Relaxed structures: amorphous SiO2/HfO2 with an oxide layer of 75% Pr and 25% Be

Each slab has the added oxide between SiO2 below and HfO2 above. Learned potentials melted, quenched and relaxed it. DFT then relaxed only its middle, for up to 12 steps.

A slab (Be2Hf24O107Pr6Si24), relaxed in r2SCAN:
163
Lattice="10.5 0 0 0 10.5 0 0 0 29" pbc="T T F"
O 4.816 9.271 5.288
O 5.303 1.534 5.414
O 2.946 6.941 5.511
O 7.318 10.379 5.499
O 1.127 8.597 5.602
O 5.71 4.229 5.715
Si 5.718 0.02 5.862
O 1.994 0.681 5.931
O 5.503 6.865 5.996
Si 4.252 7.87 6.004
O 0.053 6.23 6.078
O 7.854 5.862 6.214
Si 1.434 7.113 6.197
O 9.991 10.393 6.205
Si 5.011 2.874 6.296
O 3.381 3.003 6.262
O 0.699 2.908 6.372
Si 1.025 9.971 6.431
Si 8.499 0.38 6.511
O 8.59 2.023 6.489
Si 6.28 5.552 6.503
Si 2.096 2.129 6.688
Si 9.253 5.872 7.046
Si 9.8 2.844 7.219
O 5.594 0.103 7.485
O 3.852 8.416 7.471
O 9.397 4.352 7.585
O 5.571 2.79 7.841
O 1.685 7.072 7.816
O 1.512 9.627 7.961
O 8.112 10.235 7.954
O 6.005 5.307 8.104
O 2.183 1.842 8.292
O 9.069 6.907 8.31
Si 2.499 8.381 8.352
O 10.091 1.973 8.555
Si 6.66 10.375 8.667
Si 5.738 3.947 8.98
Si 1.007 2.292 9.343
O 6.305 8.961 9.393
O 7.138 3.679 9.686
O 6.701 0.996 9.832
O 1.373 3.829 9.772
Si 9.29 6.642 9.927
O 2.633 8.204 9.934
O 4.645 4.225 10.108
O 9.249 5.031 10.349
O 5.313 6.707 10.412
O 0.175 7.179 10.609
O 7.986 7.314 10.591
Si 6.443 7.882 10.597
O 0.829 1.653 10.807
Si 8.034 4.108 10.925
O 0.76 9.67 10.894
Si 4.469 5.525 11.122
Si 1.43 8.188 11.067
O 2.826 5.6 11.181
Si 1.862 4.263 11.26
Si 6.846 1.46 11.366
O 8.137 2.554 11.57
Si 1.361 0.42 11.704
O 3.027 0.534 11.754
O 5.362 1.971 11.83
O 2.93 3.18 11.995
O 6.199 8.464 12.045
O 7.476 4.964 12.138
O 7.401 0.337 12.383
Si 3.825 1.852 12.432
O 0.756 4.518 12.392
O 2.035 8.148 12.537
O 4.933 5.321 12.669
Be 6.391 9.706 12.818
O 0.853 0.495 13.229
Be 6.411 5.384 13.158
Pr 9.226 1.547 13.657
Pr 9.437 5.588 13.658
O 3.737 1.64 13.998
O 5.482 9.921 14.003
Pr 3.003 9.671 14.125
Pr 2.662 4.696 14.155
O 8.98 3.607 14.451
O 7.037 5.894 14.463
O 0.741 6.399 14.824
O 3.223 7.126 15.003
O 7.714 1.223 15.317
O 1.245 3.71 15.554
O 4.353 4.668 15.716
Hf 6.122 0.12 15.753
Pr 5.455 6.891 15.769
Si 1.783 7.13 15.793
O 1.44 8.701 16.098
O 7.262 8.94 16.125
O 4.311 9.484 16.156
Pr 7.857 3.407 16.5
O 5.653 2.06 16.89
O 9.836 2.524 17.241
O 1.945 6.194 17.164
Hf 4.566 3.662 17.38
Hf 0.717 3.954 17.364
O 9.524 5.206 17.419
O 9.606 0.024 17.556
O 6.143 5 17.559
O 2.505 0.352 17.739
O 2.648 3.415 17.901
Hf 0.844 9.524 17.926
O 6.086 10.191 17.914
Hf 8.056 9.227 17.953
Hf 4.053 9.376 18.091
O 4.728 7.437 18.189
O 9.933 8.102 18.325
O 7.538 7.469 18.717
O 7.731 2.424 18.834
O 2.348 8.376 18.839
Hf 9.574 1.519 19.045
Hf 9.393 6.292 19.047
Hf 2.594 6.434 19.09
Hf 6.109 1.325 19.161
Hf 2.553 1.746 19.225
Hf 6.088 6.158 19.186
O 4.519 2.55 19.257
O 0.74 2.682 19.302
O 0.819 5.543 19.542
O 4.218 5.305 19.605
O 7.903 10.469 19.641
O 0.742 0.119 19.652
O 4.287 0.054 19.703
O 7.811 5.191 19.729
O 2.553 1.26 21.286
O 6.048 1.256 21.288
O 9.553 1.255 21.292
O 2.555 6.51 21.294
O 6.05 6.506 21.297
O 9.55 6.506 21.296
O 2.547 3.983 21.488
O 6.049 3.982 21.488
O 9.553 3.979 21.487
O 2.549 9.234 21.491
O 6.051 9.229 21.486
O 9.55 9.23 21.483
Hf 0.8 5.094 21.781
Hf 4.299 5.096 21.781
Hf 7.802 5.096 21.779
Hf 0.799 10.346 21.773
Hf 4.301 10.344 21.774
Hf 7.8 10.345 21.773
Hf 2.549 2.507 22.873
Hf 6.048 2.508 22.871
Hf 9.55 2.509 22.874
Hf 2.55 7.76 22.878
Hf 6.051 7.758 22.878
Hf 9.55 7.762 22.875
O 0.807 1.214 23.246
O 4.301 1.214 23.246
O 7.793 1.217 23.244
O 0.806 6.466 23.25
O 0.798 3.654 23.306
O 4.296 3.654 23.302
O 7.801 3.656 23.299
O 4.3 6.463 23.256
O 7.802 6.466 23.252
O 0.796 8.907 23.3
O 4.301 8.903 23.299
O 7.801 8.907 23.299

A slab (Be2Hf24O107Pr6Si24), relaxed in r2SCAN:
163
Lattice="10.5 0 0 0 10.5 0 0 0 29" pbc="T T F"
O 3.835 1.949 5.231
O 5.42 7.312 5.23
O 4.566 9.791 5.313
O 7.179 9.641 5.391
O 4.214 4.76 5.478
O 2.009 0.063 5.665
O 0.617 8.298 5.722
O 9.753 10.49 5.723
O 2.869 7.014 5.769
Si 5.799 8.831 5.796
Si 3.579 0.453 5.874
O 0.619 5.64 5.857
Si 4.319 6.324 5.973
O 7.817 1.751 6.08
Si 3.627 3.347 6.077
Si 8.202 0.136 6.203
Si 0.658 9.84 6.219
O 2.006 3.444 6.255
Si 1.352 7.005 6.317
O 9.778 3.491 6.365
Si 0.667 4.243 6.687
Si 8.435 2.931 7.065
O 5.976 8.555 7.389
O 3.978 0.544 7.452
O 4.425 3.103 7.473
O 7.401 4.099 7.588
O 4.625 6.351 7.576
O 0.725 9.852 7.828
O 8.092 10.269 7.798
O 1.272 7.04 7.951
Si 4.677 1.736 8.311
O 0.771 4.534 8.286
O 8.822 2.155 8.432
Si 5.634 7.336 8.402
O 6.238 1.427 8.635
Si 7.788 0.97 8.846
O 6.863 6.361 8.852
Si 7.265 4.8 9.042
Si 1.233 5.896 9.087
Si 1.086 10.109 9.351
O 1.729 1.077 9.571
O 2.726 5.902 9.734
O 4.099 1.784 9.82
O 8.648 4.841 9.843
O 4.865 7.715 9.779
O 2.09 8.987 9.848
O 6.099 4.087 9.882
O 0.264 6.189 10.317
O 10.261 10.184 10.261
O 7.931 0.559 10.438
Si 3.721 6.766 10.634
Si 2.793 1.507 10.703
Si 9.402 5.671 11.034
Be 2.796 9.088 11.128
Si 9.32 0.409 11.331
Si 5.659 4.377 11.438
O 4.667 5.705 11.396
O 3.065 0.072 11.745
O 2.235 2.62 11.656
O 8.676 6.947 11.671
O 3.338 7.832 11.764
O 9.709 1.873 11.915
Pr 6.522 7.44 11.907
O 5.06 3.064 12.059
O 9.753 4.607 12.204
O 6.882 5.092 12.229
O 9.279 9.849 12.578
Si 9.771 3.164 12.97
Be 1.829 2.504 13.093
O 1.319 9.586 13.438
Si 2.746 10.399 13.423
Pr 6.25 2.23 13.77
O 0.666 3.165 13.779
O 8.449 3.153 13.902
Si 10.239 9.574 13.882
O 2.52 1.409 13.96
O 6.333 7.421 14.075
O 3.918 9.787 14.308
O 7.383 0.355 14.502
Pr 7.86 5.553 14.501
O 5.855 4.39 14.701
O 9.812 8.279 14.76
O 10.048 0.377 14.888
Si 8.563 0.562 15.537
O 5.115 1.977 15.766
O 9.958 4.882 15.75
Pr 5.146 8.364 15.77
Pr 1.79 5.329 16.117
O 2.99 7.396 16.18
Pr 2.998 1.46 16.287
Hf 5.431 3.925 16.504
O 8.477 1.856 16.572
O 3.389 3.791 16.574
O 7.567 7.181 16.638
O 8.281 9.937 16.726
O 7.448 4.568 16.79
Hf 9.321 8.154 16.792
Hf 9.265 3.74 17.097
O 0.392 6.892 17.276
O 3.146 9.915 17.52
O 0.821 3.062 17.588
O 0.374 9.436 17.608
O 5.247 5.816 17.659
Hf 2.114 8.154 17.816
O 5.768 9.832 17.768
O 6.266 2.59 17.97
Hf 7.171 0.755 18.059
Hf 7.298 6.22 18.45
O 2.279 6.166 18.557
O 9.086 5.026 18.683
O 8.948 7.64 18.838
O 3.514 1.555 18.921
Hf 4.38 10.032 19.167
O 8.613 0.453 19.291
Hf 1.797 2.83 19.295
Hf 0.149 6.237 19.301
O 3.65 8.148 19.287
Hf 4.294 6.131 19.424
Hf 5.075 2.843 19.542
O 3.501 4.093 19.504
Hf 10.239 9.909 19.451
O 6.144 7.347 19.67
O 5.933 0.894 19.868
O 0.975 0.955 19.858
O 6.093 4.603 19.878
O 0.878 8.101 19.872
O 0.87 4.439 19.987
O 4.856 2.706 21.543
O 10.11 2.69 21.545
O 4.859 6.196 21.544
O 10.114 6.193 21.546
O 4.857 9.693 21.536
O 10.107 9.699 21.539
O 2.134 2.7 21.743
O 7.384 2.699 21.738
O 2.137 6.197 21.739
O 7.389 6.194 21.733
O 2.134 9.698 21.731
O 7.381 9.695 21.743
Hf 1.019 0.947 22.025
Hf 6.272 0.947 22.025
Hf 1.021 4.448 22.031
Hf 6.268 4.448 22.028
Hf 1.022 7.948 22.023
Hf 6.27 7.942 22.025
Hf 3.605 2.699 23.129
Hf 8.855 2.695 23.127
Hf 3.607 6.198 23.129
Hf 8.854 6.193 23.126
Hf 3.605 9.697 23.119
Hf 8.857 9.694 23.124
O 4.898 0.949 23.492
O 10.148 0.942 23.499
O 10.148 4.443 23.501
O 4.899 4.45 23.503
O 4.899 7.948 23.496
O 10.149 7.95 23.493
O 2.458 7.951 23.55
O 2.458 0.946 23.55
O 7.708 0.948 23.552
O 7.707 4.448 23.555
O 2.458 4.451 23.56
O 7.708 7.94 23.552

A slab (Be2Hf24O107Pr6Si24), relaxed in r2SCAN:
163
Lattice="10.5 0 0 0 10.5 0 0 0 29" pbc="T T F"
O 3.696 0.195 5.293
O 1.957 2.213 5.331
O 0.95 10.071 5.38
O 6.264 9.827 5.494
O 7.103 7.134 5.667
O 8.821 9.131 5.676
Si 2.177 0.62 5.753
O 6.562 4.452 5.761
O 1.336 4.87 5.847
O 9.173 5.46 5.757
O 0.394 7.495 6.008
Si 5.102 0.3 6.15
O 3.919 3.954 6.106
Si 7.304 8.705 6.121
Si 2.313 3.588 6.197
Si 7.601 5.665 6.204
Si 10.387 9.056 6.164
O 5.554 1.892 6.269
Si 0.138 5.901 6.358
Si 5.445 3.518 6.564
O 2.238 0.575 7.362
O 4.855 10.169 7.634
O 2.057 3.175 7.745
O 6.982 8.707 7.735
O 10.259 9.547 7.707
O 7.612 5.646 7.826
O 0.058 5.784 7.972
O 5.776 3.847 8.154
Si 1.889 1.726 8.429
O 4.657 7.613 8.539
Si 5.565 8.991 8.5
O 0.335 1.472 8.826
O 2.379 6.073 8.922
Si 6.919 4.729 8.958
Si 10.296 10.442 9.035
O 8.168 3.719 9.381
Si 0.847 5.677 9.355
Si 3.538 6.995 9.602
O 2.758 1.705 9.768
O 8.935 0.072 9.886
O 5.882 9.697 9.927
O 0.331 4.237 9.972
O 0.879 9.743 9.998
O 6.464 5.368 10.315
O 2.975 8.311 10.343
Si 9.339 3.788 10.49
O 0.408 6.774 10.466
O 4.081 6.004 10.736
Si 1.905 9.237 11.096
Si 5.842 0.162 11.231
O 4.817 1.416 11.212
Si 3.19 1.491 11.308
O 9.469 2.345 11.258
Si 8.864 0.8 11.35
Si 5.455 5.69 11.527
O 7.26 0.852 11.639
O 8.848 4.8 11.639
O 2.677 10.481 11.783
Si 0.698 6.862 12.075
O 5.991 7.124 12.065
O 1.163 8.441 12.315
O 2.585 2.437 12.435
O 5.298 9.712 12.404
O 9.748 0.229 12.541
O 1.738 5.824 12.624
O 5.157 4.607 12.68
O 9.76 6.84 12.869
Si 8.957 5.419 13.141
Si 5.498 8.254 13.094
Pr 0.575 2.186 13.578
O 3.985 7.982 13.618
O 7.485 5.493 13.772
O 9.795 4.27 13.977
Pr 6.519 3.08 14.201
Pr 3.488 5.67 14.169
O 6.707 8.531 14.151
O 5.57 1.043 14.542
Pr 10.092 9.265 14.527
Pr 3.431 10.191 14.478
O 1.246 0.332 14.553
O 8.504 0.289 15.159
O 5.237 6.469 15.403
O 9.22 6.565 15.378
Hf 7.222 6.873 15.426
O 1.562 5.868 15.576
Hf 6.694 10.269 15.707
O 1.085 3.186 15.863
Hf 10.285 4.912 15.89
O 5.25 3.562 16.043
O 1.433 8.469 15.964
O 7.839 3.505 16.241
O 4.718 9.625 16.204
O 7.255 8.505 16.615
Si 1.473 7.074 16.726
Be 6.515 4.265 16.839
O 6.89 5.8 17.217
Pr 4.907 7.763 17.449
O 6.549 0.974 17.549
O 0.16 6.496 17.531
O 2.978 1.312 17.625
O 10.011 4.038 17.698
O 2.779 6.756 17.672
Hf 4.754 2.473 17.757
O 10.087 1.523 17.874
Hf 1.356 2.745 17.872
O 3.335 3.825 18.124
Hf 8.356 2.814 18.152
O 6.3 3.685 18.391
O 6.561 7.824 19.04
Be 8.029 8.104 18.988
O 1.292 9.581 19.015
O 4.649 9.576 19.114
O 8.464 9.551 19.106
Hf 2.946 0.127 19.299
Hf 10.163 0.162 19.33
Hf 2.885 5.468 19.31
Hf 10.2 5.487 19.286
Hf 6.797 5.675 19.26
Hf 6.493 10.455 19.331
O 1.264 4.166 19.388
O 8.423 4.343 19.503
O 4.792 6.096 19.598
O 4.908 1.546 19.693
O 8.61 6.85 19.718
O 1.38 1.538 19.786
O 8.217 1.494 19.768
O 1.337 6.668 19.89
O 3.106 0.317 21.428
O 6.611 0.317 21.428
O 10.109 0.316 21.429
O 3.114 5.568 21.428
O 6.615 5.567 21.425
O 10.111 5.566 21.427
O 3.115 2.844 21.628
O 6.616 2.845 21.625
O 10.114 2.845 21.627
O 3.114 8.096 21.623
O 6.612 8.095 21.62
O 10.114 8.094 21.623
Hf 1.363 1.733 21.914
Hf 4.866 1.734 21.913
Hf 8.364 1.732 21.915
Hf 1.364 6.983 21.91
Hf 4.863 6.983 21.908
Hf 8.363 6.983 21.907
Hf 3.115 4.319 23.015
Hf 6.616 4.322 23.013
Hf 10.114 4.319 23.015
Hf 3.112 9.57 23.013
Hf 6.612 9.567 23.012
Hf 10.111 9.569 23.013
O 1.36 0.364 23.387
O 4.86 0.365 23.385
O 8.361 0.365 23.389
O 1.363 3.172 23.442
O 4.867 3.175 23.439
O 8.364 3.176 23.439
O 1.364 5.614 23.383
O 4.866 5.615 23.382
O 8.363 5.618 23.386
O 1.362 8.424 23.435
O 4.863 8.423 23.436
O 8.361 8.424 23.432

A slab (Be2Hf24O107Pr6Si24), relaxed in r2SCAN:
163
Lattice="10.5 0 0 0 10.5 0 0 0 29" pbc="T T F"
O 8.274 3.358 5.282
O 6.327 1.685 5.363
O 5.627 4.313 5.597
O 10.084 5.055 5.691
O 4.597 10.316 5.723
O 1.891 0.118 5.822
Si 6.782 3.162 5.854
O 0.167 2.249 5.997
Si 9.652 3.538 6.138
O 1.067 7.062 6.144
O 9.786 10.264 6.123
O 9.02 7.674 6.163
O 7.184 9.766 6.226
Si 5.993 0.391 6.291
O 3.303 5.57 6.439
O 3.271 8.268 6.363
Si 3.222 9.884 6.444
Si 0.534 0.724 6.526
Si 10.114 6.482 6.502
Si 8.67 9.215 6.654
Si 4.653 4.762 6.863
Si 2.508 6.942 6.856
O 6.888 3.154 7.482
O 4.352 3.371 7.7
O 9.363 3.619 7.721
O 5.704 0.952 7.815
O 5.41 5.811 7.829
O 3.261 10.345 7.996
O 9.987 6.098 8.094
O 0.81 0.624 8.155
Si 5.638 2.513 8.288
O 8.748 9.251 8.275
O 2.224 7.022 8.448
Si 9.175 4.836 8.76
O 6.569 7.898 8.773
Si 2.168 0.381 9.045
O 7.698 5.417 9.024
Si 6.348 6.304 9.029
Si 7.717 8.82 9.447
O 6.246 2.553 9.766
O 2.577 1.672 10.049
O 3.233 5.143 9.953
Si 2.304 6.492 9.955
O 9.697 4.228 10.127
O 7.054 10.152 10.104
O 1.758 9.785 10.17
O 5.674 5.936 10.458
O 0.871 6.149 10.612
O 8.352 7.947 10.68
Si 4.437 5.057 11.03
O 3.029 7.518 10.978
Si 0.19 4.821 11.24
Si 6.176 2.81 11.346
O 4.738 3.528 11.412
O 1.325 3.688 11.417
O 8.692 1.186 11.502
Si 2.076 2.269 11.531
Si 7.327 0.302 11.55
O 10.224 9.296 11.713
Si 1.199 9.92 11.682
O 0.747 1.151 11.786
O 6.144 1.303 12.059
Si 8.865 8.53 12.119
O 7.251 3.62 12.186
O 9.803 5.104 12.537
O 4.052 5.65 12.469
Si 3.327 7.136 12.55
O 7.661 9.604 12.592
Si 9.802 1.398 12.657
O 2.869 2.292 12.894
O 2.143 9.684 12.892
Be 8.568 4.12 13.021
O 4.443 8.025 13.28
O 9.535 2.783 13.44
O 9.012 7.688 13.436
O 2.035 6.899 13.488
O 9.882 0.468 13.963
O 7.929 4.737 14.365
Pr 6.043 6.469 14.454
Pr 6.463 2.861 14.669
Pr 9.942 6.012 14.767
Pr 2.844 3.549 14.91
O 4.95 4.508 14.873
Pr 2.671 8.618 14.9
Be 9.733 1.936 14.953
Pr 9.052 9.387 15.495
O 0.67 2.22 15.646
O 8.293 1.795 15.704
O 4.36 1.896 15.689
O 0.476 8.097 15.656
O 4.417 7.322 15.838
O 7.919 7.362 15.798
O 1.518 5.651 16.236
O 6.278 3.212 17.434
O 9.653 0.586 17.473
O 6.299 0.69 17.53
O 2.66 2.938 17.543
O 9.571 5.922 17.454
Hf 0.857 7.029 17.483
Hf 4.639 1.928 17.626
Hf 0.721 2.006 17.613
O 6.237 5.924 17.551
O 2.657 8.2 17.57
O 6.246 8.498 17.64
O 9.613 3.219 17.679
Hf 4.638 7.217 17.744
O 9.555 8.459 17.677
Hf 7.979 1.847 17.812
Hf 7.906 7.112 17.876
O 1.224 0.327 18.749
O 4.172 0.282 18.753
O 4.14 5.552 18.845
Hf 6.201 4.492 19.038
O 1.083 5.592 19.044
Hf 2.633 4.273 19.128
Hf 9.687 4.6 19.102
Hf 6.215 9.823 19.095
Hf 9.74 9.777 19.111
Hf 2.65 9.485 19.153
O 7.992 0.407 19.343
O 7.929 5.635 19.376
O 0.882 3.069 19.547
O 4.499 3.087 19.505
O 7.845 3.126 19.533
O 0.879 8.368 19.575
O 4.465 8.361 19.572
O 7.894 8.395 19.589
O 2.669 4.264 21.216
O 6.17 4.268 21.217
O 9.661 4.269 21.218
O 2.669 9.513 21.211
O 6.17 9.517 21.213
O 9.66 9.517 21.212
O 2.672 1.738 21.407
O 6.174 1.74 21.413
O 9.671 1.741 21.41
O 2.671 6.987 21.409
O 6.171 6.989 21.413
O 9.67 6.99 21.411
Hf 0.922 2.853 21.699
Hf 4.422 2.853 21.698
Hf 7.921 2.858 21.701
Hf 0.922 8.101 21.695
Hf 4.423 8.102 21.696
Hf 7.921 8.107 21.698
Hf 2.672 0.266 22.794
Hf 6.173 0.267 22.798
Hf 9.671 0.268 22.797
Hf 2.672 5.516 22.799
Hf 6.172 5.517 22.802
Hf 9.67 5.518 22.802
O 0.923 1.413 23.223
O 4.421 1.412 23.224
O 7.923 1.415 23.225
O 0.92 4.222 23.17
O 4.421 4.222 23.172
O 7.919 4.224 23.18
O 0.922 6.664 23.224
O 4.421 6.664 23.226
O 7.923 6.666 23.227
O 0.919 9.472 23.164
O 4.421 9.471 23.167
O 7.92 9.473 23.174

A slab (Be2Hf24O107Pr6Si24), relaxed in r2SCAN:
163
Lattice="10.5 0 0 0 10.5 0 0 0 29" pbc="T T F"
O 10.432 10.447 5.02
O 2.629 0.649 5.121
O 0.204 5.222 5.118
O 7.85 9.579 5.143
O 2.8 4.302 5.238
O 0.784 2.546 5.298
O 5.471 4.987 5.35
O 8.093 5.905 5.309
O 6.049 7.687 5.502
O 9.876 7.841 5.471
O 5.212 10.276 5.517
Si 1.084 0.961 5.601
Si 1.238 4.073 5.699
Si 9.383 9.387 5.713
O 4.524 2.376 5.833
Si 6.55 6.152 5.816
Si 9.622 6.257 5.818
Si 4.257 4.004 5.933
Si 6.425 9.243 5.901
Si 4.026 0.804 5.989
O 1.032 0.646 7.189
O 1.184 4.244 7.311
O 9.28 9.691 7.318
O 6.723 6.075 7.41
O 9.85 6.064 7.437
O 3.598 0.367 7.523
O 4.113 4.438 7.49
O 6.734 9.429 7.503
Si 2.177 0.593 8.311
Si 0.467 5.274 8.331
Si 8.024 10.09 8.267
O 7.815 1.216 8.357
O 5.628 2.714 8.637
O 9.964 3.999 8.921
Si 4.874 4.103 8.874
Si 6.424 6.563 8.96
O 1.834 9.771 9.094
O 2.267 1.917 9.256
Si 6.893 2.038 9.394
O 5.208 7.577 9.425
O 7.908 6.961 9.489
O 5.91 5.138 9.575
O 1.242 5.663 9.689
O 8.236 9.509 9.742
O 10.464 8.07 9.892
O 3.886 3.867 10.117
O 7.815 3.125 10.162
Si 9.478 3.21 10.243
Si 8.87 8.08 10.18
Si 1.306 8.949 10.377
O 6.164 1.126 10.508
Si 2.831 2.709 10.54
O 2.606 7.964 10.583
O 10.053 1.802 10.719
Si 4.235 7.992 10.755
O 4.564 9.595 11.01
Si 0.953 5.043 11.231
O 9.876 4.428 11.322
Si 4.954 0.574 11.421
O 3.713 1.657 11.442
O 1.791 3.62 11.366
O 0.891 9.972 11.528
Be 0.123 0.806 11.813
O 8.652 7.825 11.758
O 4.601 7.073 11.997
O 0.927 6.059 12.433
Pr 5.951 3.871 12.476
O 8.871 10.349 12.748
O 5.572 0.711 12.924
O 7.97 3.034 13.127
Si 8.509 8.806 13.059
O 6.901 5.709 13.242
O 0.309 1.547 13.316
Pr 9.13 5.531 13.308
O 6.895 8.808 13.422
Hf 8.834 1.504 13.979
Si 6.154 10.139 14.035
O 4.621 4.331 14.221
Pr 5.073 6.838 14.189
O 9.31 7.952 14.154
O 4.839 9.442 14.646
O 2.126 9.903 14.609
O 7.241 0.443 14.913
Be 3.594 10.276 14.883
Hf 1.24 1.138 15.111
Pr 0.992 7.841 15.142
O 0.001 5.559 15.25
O 9.937 0.53 15.538
O 1.406 3.216 15.548
O 9.239 3.211 15.523
O 3.096 6.904 15.475
O 3.568 1.01 15.86
Si 0.09 4.103 15.915
Pr 3.77 3.65 16.207
O 4.946 5.526 17.015
O 9.897 8.192 17.105
O 1.469 0.988 17.252
O 6.926 1.836 17.269
O 7.529 5.215 17.333
O 1.955 8.569 17.311
O 4.444 8.725 17.325
Pr 8.501 10.344 17.251
O 2.296 5.12 17.429
Hf 8.271 3.288 17.527
O 10.223 4.335 17.524
Hf 3.456 6.859 17.491
O 7.197 8.371 17.457
Hf 3.167 10.293 17.595
Hf 8.507 6.869 17.858
O 9.437 1.922 18.33
O 4.773 3.38 18.662
O 4.706 0.254 18.783
Hf 0.642 8.405 18.847
Hf 1.041 5.039 18.938
Hf 5.913 5.148 18.857
Hf 5.793 8.753 18.855
Hf 0.645 1.303 19.027
Hf 5.988 1.833 19.087
O 10.104 6.591 19.085
O 4.863 6.926 19.085
O 10.036 10.037 19.075
O 7.29 3.484 19.291
O 2.131 6.825 19.32
O 2.091 10.196 19.415
O 7.173 10.424 19.393
O 1.66 3.131 19.47
O 7.455 6.805 19.544
O 5.999 8.655 20.912
O 6.007 5.226 21.015
O 0.819 1.347 21.124
O 0.911 5.065 21.056
O 0.819 8.437 21.076
O 6.16 1.569 21.208
O 3.426 5.072 21.21
O 3.348 8.534 21.151
O 3.365 1.416 21.296
Hf 2.525 3.28 21.438
Hf 7.352 10.229 21.444
O 8.62 4.773 21.5
Hf 2.319 6.735 21.457
Hf 2.237 10.231 21.521
Hf 7.561 6.599 21.627
O 8.596 8.625 21.671
O 8.671 1.141 22.096
Hf 7.473 3.078 22.586
Hf 4.835 8.507 22.565
Hf 10.199 4.958 22.684
Hf 4.955 5.208 22.719
Hf 10.257 8.3 22.722
Hf 4.887 1.321 22.818
Hf 10.432 1.621 22.817
O 4.112 3.285 22.888
O 1.196 3.284 22.964
O 1.005 6.71 23.026
O 6.184 7.037 23.002
O 6.13 10.044 23.014
O 9.065 6.651 23.145
O 3.692 6.825 23.055
O 3.581 10.168 23.127
O 0.604 10.195 23.17
O 9.283 3.23 23.526
O 6.643 4.564 23.506
O 6.413 2.011 23.826

A slab (Be2Hf24O107Pr6Si24), relaxed in r2SCAN:
163
Lattice="10.5 0 0 0 10.5 0 0 0 29" pbc="T T F"
O 8.019 7.15 5.133
O 6.321 9.27 5.238
O 5.318 6.712 5.384
O 4.869 4.063 5.525
O 8.17 0.663 5.588
Si 6.573 7.713 5.711
O 5.598 1.404 5.76
O 0.346 6.641 5.78
O 3.066 2.214 5.938
Si 6.651 0.181 6.025
O 2.818 5.676 6.031
Si 4.449 5.534 6.125
O 0.367 1.914 6.176
Si 9.285 6.987 6.171
Si 4.62 2.615 6.258
O 8.524 3.012 6.357
Si 9.27 1.555 6.453
O 1.88 10.378 6.503
Si 1.857 1.486 6.735
Si 1.638 6.504 6.782
O 9.398 8.479 6.824
O 8.886 5.684 7.054
O 2.342 7.92 7.102
O 6.735 7.722 7.33
Si 8.494 4.187 7.47
O 6.513 10.289 7.623
O 4.791 5.529 7.721
Si 1.972 9.331 7.737
O 9.37 0.597 7.776
O 4.869 2.918 7.859
Si 9.541 9.507 8.08
O 7.057 4.287 8.17
O 1.124 5.967 8.248
O 2.27 1.735 8.323
Si 6.81 8.898 8.44
O 9.59 3.572 8.498
Si 5.484 4.293 8.515
O 0.569 9.319 8.573
O 3.149 9.835 8.729
O 8.343 8.989 9.065
Si 2.838 0.738 9.493
Si 1.802 5.987 9.742
O 5.821 9.025 9.691
O 3.337 6.529 9.752
Si 8.927 3.709 10.065
O 5.531 4.224 10.158
O 8.091 5.249 10.271
O 4.257 0.74 10.364
O 7.93 2.545 10.429
O 1.915 4.456 10.351
O 1.589 0.761 10.506
O 0.84 6.88 10.652
Si 4.925 9.723 10.874
Si 6.573 5.225 11.027
O 5.739 6.614 10.983
Si 4.112 6.956 11.133
O 10.055 3.934 11.222
O 3.869 8.566 11.244
Si 1.13 4.035 11.709
Pr 6.259 1.985 11.871
Pr 9.519 6.652 11.89
Si 1.352 1.046 12.074
O 5.689 10.172 12.191
O 1.696 2.628 12.3
O 3.454 6.251 12.39
O 7.013 4.73 12.47
O 10.344 0.845 12.565
O 1.052 5.211 12.811
O 9.428 8.863 12.785
O 2.264 10.461 12.822
Be 2.054 6.401 12.912
O 7.882 0.745 13.036
Si 9.218 10.397 13.233
O 1.498 7.779 13.544
Si 2.293 9.22 13.878
O 6.388 2.636 14.056
Be 5.409 9.134 14.094
O 9.36 6.486 14.176
O 5.845 7.617 14.165
O 3.813 9.147 14.312
Pr 7.803 4.59 14.73
Hf 10.209 8.2 14.827
O 9.245 10.2 14.907
Hf 7.303 1.221 15.012
O 5.967 10.252 15.107
O 1.382 9.637 15.169
O 5.444 5.043 15.268
O 8.935 2.556 15.409
Si 5.607 6.705 15.45
O 3.695 2.052 15.938
O 7.074 6.684 16.265
Pr 3.766 10.345 16.379
O 4.426 7.22 16.463
Hf 4.753 3.498 16.596
O 6.586 2.294 16.706
O 10.305 7.652 16.665
Pr 10.385 1.371 16.8
O 3.293 4.537 17.463
O 1.834 0.412 17.864
O 8.615 0.481 18.036
O 5.704 5.116 18.023
O 8.906 5.403 18.071
O 5.477 10.336 18.053
Hf 3.816 6.502 18.236
Hf 7.198 6.572 18.253
O 1.793 6.27 18.388
Hf 6.724 1.369 18.464
Hf 10.429 6.891 18.467
O 10.368 3.03 18.613
O 4.941 2.601 18.698
O 8.47 7.979 18.921
O 3.315 8.524 18.877
O 5.599 7.495 19.107
Pr 1.926 4.028 19.302
O 0.346 8.57 19.434
Hf 1.899 9.911 19.537
Hf 9.029 4.112 19.631
O 7.378 2.871 19.672
Hf 5.121 9.33 19.7
Hf 9.048 9.749 19.657
Hf 5.628 4.13 19.762
O 3.897 5.311 20.087
O 7.263 5.425 20.143
O 7.087 10.472 20.136
O 3.68 0.199 20.237
O 0.153 0.411 20.203
O 0.061 5.402 20.153
O 1.947 4.228 21.82
O 5.443 4.23 21.823
O 8.952 4.232 21.822
O 1.942 9.479 21.815
O 5.452 9.48 21.816
O 8.947 9.482 21.815
O 1.951 1.507 22.003
O 5.446 1.508 22.008
O 8.948 1.507 22.008
O 1.948 6.754 22.013
O 5.447 6.756 22.01
O 8.946 6.756 22.011
Hf 0.199 0.388 22.295
Hf 3.697 0.39 22.294
Hf 7.197 0.391 22.296
Hf 0.197 5.638 22.305
Hf 3.697 5.637 22.305
Hf 7.196 5.64 22.302
Hf 1.95 2.972 23.401
Hf 5.446 2.973 23.403
Hf 8.95 2.973 23.401
Hf 1.947 8.223 23.399
Hf 5.448 8.225 23.399
Hf 8.947 8.227 23.4
O 0.201 1.823 23.822
O 3.697 1.82 23.828
O 7.197 1.826 23.824
O 0.202 4.266 23.779
O 3.693 4.263 23.779
O 7.197 4.266 23.773
O 0.195 7.076 23.828
O 3.7 7.074 23.831
O 7.196 7.077 23.828
O 0.196 9.517 23.77
O 3.695 9.514 23.762
O 7.199 9.519 23.771
